Relaxed structures: Fm-3m Ag(111) on Ima2 Ca2Al2O5(010)

10 cells of Ag(111) on 1 of Ca2Al2O5(010), with [1-21] along [001]; the film is strained by +4.3% and −0.4% in the plane and −1.3% along its normal. The learned potential PET-MAD placed the film on the substrate, for up to three pairs of terminations. DFT then relaxed up to 6 Å on each side of the interface, with the rest of the substrate held and the rest of the film rigid, and the same atoms of each slab alone.

The interface (Ag50Al28Ca28O70), relaxed in r2SCAN+rVV10:
176
Lattice="5.2142 0 0 0 14.3772 0 0 0 43.2" pbc="T T F"
O 1.18 7.242 6.862
O 1.181 14.325 6.863
O 0.648 10.782 7.208
O 2.862 2.013 7.607
O 2.862 5.177 7.599
Al 2.284 10.78 7.637
Ca 5.212 1.569 7.735
Ca 5.211 5.621 7.723
Ca 5.213 8.822 7.948
Ca 5.213 12.743 7.948
Al 2.467 0.213 8.027
Al 2.467 6.979 8.026
O 2.881 9.244 8.132
O 2.881 12.314 8.135
Al 2.478 3.597 8.261
O 0.705 3.598 8.609
O 3.99 0.144 9.127
O 3.99 7.039 9.129
O 1.393 0.234 9.435
O 1.393 6.954 9.435
O 3.278 3.597 9.853
Al 5.033 3.596 10.187
O 0.16 9.209 10.297
O 0.159 12.358 10.297
Ca 2.641 8.728 10.446
Ca 2.642 12.837 10.445
Al 0.059 7.196 10.622
Al 0.059 14.366 10.623
Ca 2.648 1.59 10.787
Ca 2.646 5.601 10.788
O 0.1 2.046 10.933
O 0.103 5.143 10.938
Al 5.027 10.783 10.993
O 3.263 10.783 11.338
O 3.935 7.336 11.908
O 3.934 14.229 11.907
O 1.328 7.34 12.024
O 1.328 14.226 12.024
O 0.645 10.783 12.578
Al 2.401 10.783 12.909
O 2.733 2.027 13.015
O 2.733 5.162 13.015
Ca 0.016 1.544 13.182
Ca 0.016 5.645 13.182
Al 2.657 0 13.311
Al 2.657 7.189 13.311
Ca 0.016 8.732 13.439
Ca 0.016 12.834 13.439
O 2.733 9.216 13.606
O 2.733 12.35 13.606
Al 2.401 3.594 13.712
O 0.645 3.594 14.043
O 1.347 0.146 14.646
O 1.347 7.043 14.646
O 3.955 0.146 14.671
O 3.955 7.043 14.671
O 3.252 3.594 15.274
Al 5.008 3.594 15.605
O 0.126 9.216 15.711
O 0.126 12.35 15.711
Ca 2.623 8.732 15.878
Ca 2.623 12.834 15.878
Al 0.05 0 16.006
Al 0.05 7.189 16.006
Ca 2.623 1.544 16.134
Ca 2.623 5.645 16.134
O 0.126 2.027 16.302
O 0.126 5.162 16.302
Al 5.008 10.783 16.407
O 3.252 10.783 16.739
O 3.955 7.335 17.341
O 3.955 14.231 17.341
O 1.347 7.335 17.367
O 1.347 14.231 17.367
O 0.645 10.783 17.969
Al 2.401 10.783 18.3
O 2.733 2.027 18.406
O 2.733 5.162 18.406
Ca 0.016 1.544 18.574
Ca 0.016 5.645 18.574
Al 2.657 0 18.702
Al 2.657 7.189 18.702
Ca 0.016 8.732 18.83
Ca 0.016 12.834 18.83
O 2.733 9.216 18.997
O 2.733 12.35 18.997
Al 2.401 3.594 19.103
O 0.645 3.594 19.434
O 1.329 0.151 19.997
O 1.329 7.036 19.998
O 3.933 0.143 20.112
O 3.933 7.045 20.109
O 3.26 3.595 20.664
Al 5.018 3.593 20.999
O 0.113 9.228 21.089
O 0.11 12.34 21.091
Ca 2.649 8.772 21.245
Ca 2.651 12.792 21.241
Al 0.065 0.01 21.392
Al 0.061 7.181 21.392
Ca 2.633 5.625 21.545
Ca 2.636 1.568 21.552
O 0.142 2.023 21.692
O 0.141 5.162 21.693
Al 5.043 10.783 21.827
O 3.296 10.781 22.193
O 1.396 7.38 22.609
O 1.402 14.182 22.608
O 4.016 7.324 22.867
O 4.022 14.246 22.879
O 0.726 10.784 23.384
O 2.852 2.063 23.85
Al 2.484 10.779 23.79
O 2.839 5.171 23.866
Ca 0.003 1.693 23.995
Ca 5.213 5.505 23.992
Al 2.526 7.264 23.975
Al 2.531 14.278 23.973
Ca 0.03 8.769 24.279
Ca 0.035 12.796 24.287
O 2.834 9.149 24.392
O 2.835 12.409 24.391
Al 2.423 3.607 24.653
O 0.689 3.602 24.849
O 1.244 0.147 25.175
O 1.227 7.049 25.178
Ag 3.425 0.762 27.112
Ag 0.841 2.182 27.14
Ag 3.452 3.604 27.106
Ag 0.843 5.029 27.139
Ag 3.427 6.444 27.118
Ag 3.347 9.354 27.058
Ag 0.692 10.793 27.123
Ag 3.347 12.229 27.061
Ag 0.746 7.94 27.202
Ag 0.744 13.647 27.203
Ag 5.093 0.754 29.424
Ag 2.488 2.161 29.427
Ag 5.097 3.605 29.434
Ag 2.488 5.045 29.428
Ag 5.095 6.454 29.426
Ag 2.487 7.919 29.412
Ag 5.058 9.34 29.423
Ag 2.454 10.792 29.388
Ag 5.059 12.245 29.424
Ag 2.486 13.666 29.411
Ag 1.558 0.728 31.728
Ag 4.165 2.166 31.728
Ag 1.558 3.604 31.728
Ag 4.165 5.042 31.728
Ag 1.558 6.479 31.728
Ag 4.165 7.917 31.728
Ag 1.558 9.355 31.728
Ag 4.165 10.792 31.728
Ag 1.558 12.23 31.728
Ag 4.165 13.668 31.728
Ag 3.249 0.729 34.031
Ag 0.642 2.167 34.031
Ag 3.249 3.604 34.031
Ag 0.642 5.042 34.031
Ag 3.249 6.48 34.031
Ag 0.642 7.918 34.031
Ag 3.249 9.355 34.031
Ag 0.642 10.793 34.031
Ag 3.249 12.231 34.031
Ag 0.642 13.668 34.031
Ag 4.934 0.73 36.346
Ag 2.327 2.168 36.346
Ag 4.934 3.606 36.346
Ag 2.327 5.043 36.346
Ag 4.934 6.481 36.346
Ag 2.327 7.919 36.346
Ag 4.934 9.356 36.346
Ag 2.327 10.794 36.346
Ag 4.934 12.232 36.346
Ag 2.327 13.67 36.346

The strained slab of Fm-3m Ag(111) alone (Ag50), relaxed in r2SCAN+rVV10:
50
Lattice="5.2142 0 0 0 14.3772 0 0 0 22.4" pbc="T T F"
Ag 3.411 0.728 6.579
Ag 0.803 2.166 6.579
Ag 3.409 3.603 6.581
Ag 0.801 5.042 6.578
Ag 3.406 6.478 6.58
Ag 0.799 7.917 6.579
Ag 3.406 9.353 6.578
Ag 0.799 10.792 6.578
Ag 3.407 12.23 6.579
Ag 0.8 13.667 6.579
Ag 5.101 0.728 8.895
Ag 2.494 2.162 8.896
Ag 5.103 3.604 8.896
Ag 2.49 5.04 8.897
Ag 5.098 6.479 8.896
Ag 2.492 7.916 8.896
Ag 5.099 9.354 8.895
Ag 2.491 10.79 8.895
Ag 5.099 12.229 8.897
Ag 2.492 13.665 8.896
Ag 1.57 0.727 11.204
Ag 4.177 2.164 11.204
Ag 1.57 3.602 11.204
Ag 4.177 5.04 11.204
Ag 1.57 6.477 11.204
Ag 4.177 7.915 11.204
Ag 1.57 9.353 11.204
Ag 4.177 10.79 11.204
Ag 1.57 12.228 11.204
Ag 4.177 13.666 11.204
Ag 3.261 0.727 13.507
Ag 0.654 2.165 13.507
Ag 3.261 3.603 13.507
Ag 0.654 5.04 13.507
Ag 3.261 6.478 13.507
Ag 0.654 7.916 13.507
Ag 3.261 9.354 13.507
Ag 0.654 10.791 13.507
Ag 3.261 12.229 13.507
Ag 0.654 13.667 13.507
Ag 4.946 0.728 15.822
Ag 2.339 2.166 15.822
Ag 4.946 3.604 15.822
Ag 2.339 5.041 15.822
Ag 4.946 6.479 15.822
Ag 2.339 7.917 15.822
Ag 4.946 9.355 15.822
Ag 2.339 10.792 15.822
Ag 4.946 12.23 15.822
Ag 2.339 13.668 15.822
